Relaxed crystal structures

ErBe13 (Fm-3c), relaxed in r2SCAN:
{"group": "Fm-3c", "cell": {"a": 10.153}, "sites": [["Er", "8a", 0.25, 0.25, 0.25], ["Be", "8b", 0, 0, 0], ["Be", "96i", 0, 0.1142, 0.1767]]}

ThBe13 (Fm-3c), relaxed in r2SCAN:
{"group": "Fm-3c", "cell": {"a": 10.358}, "sites": [["Th", "8a", 0.25, 0.25, 0.25], ["Be", "8b", 0, 0, 0], ["Be", "96i", 0, 0.113, 0.175]]}

ScBe13 (Fm-3c), relaxed in r2SCAN:
{"group": "Fm-3c", "cell": {"a": 10.035}, "sites": [["Sc", "8a", 0.25, 0.25, 0.25], ["Be", "8b", 0, 0, 0], ["Be", "96i", 0, 0.1151, 0.1775]]}

PaBe13 (Fm-3c), relaxed in r2SCAN:
{"group": "Fm-3c", "cell": {"a": 10.207}, "sites": [["Pa", "8a", 0.25, 0.25, 0.25], ["Be", "8b", 0, 0, 0], ["Be", "96i", 0, 0.1152, 0.1758]]}

CaBe13 (Fm-3c), relaxed in r2SCAN:
{"group": "Fm-3c", "cell": {"a": 10.251}, "sites": [["Ca", "8a", 0.25, 0.25, 0.25], ["Be", "8b", 0, 0, 0], ["Be", "96i", 0, 0.1117, 0.1765]]}

SrBe13 (Fm-3c), relaxed in r2SCAN:
{"group": "Fm-3c", "cell": {"a": 10.418}, "sites": [["Sr", "8a", 0.25, 0.25, 0.25], ["Be", "8b", 0, 0, 0], ["Be", "96i", 0, 0.11, 0.1755]]}

LaBe13 (Fm-3c), relaxed in r2SCAN:
{"group": "Fm-3c", "cell": {"a": 10.411}, "sites": [["La", "8a", 0.25, 0.25, 0.25], ["Be", "8b", 0, 0, 0], ["Be", "96i", 0, 0.1119, 0.175]]}

BaBe13 (Fm-3c), relaxed in r2SCAN:
{"group": "Fm-3c", "cell": {"a": 10.633}, "sites": [["Ba", "8a", 0.25, 0.25, 0.25], ["Be", "8b", 0, 0, 0], ["Be", "96i", 0, 0.1074, 0.1741]]}

BaBe13 (Fm-3c), relaxed in PBEsol:
{"group": "Fm-3c", "cell": {"a": 10.534}, "sites": [["Ba", "8a", 0.25, 0.25, 0.25], ["Be", "8b", 0, 0, 0], ["Be", "96i", 0, 0.1083, 0.1745]]}
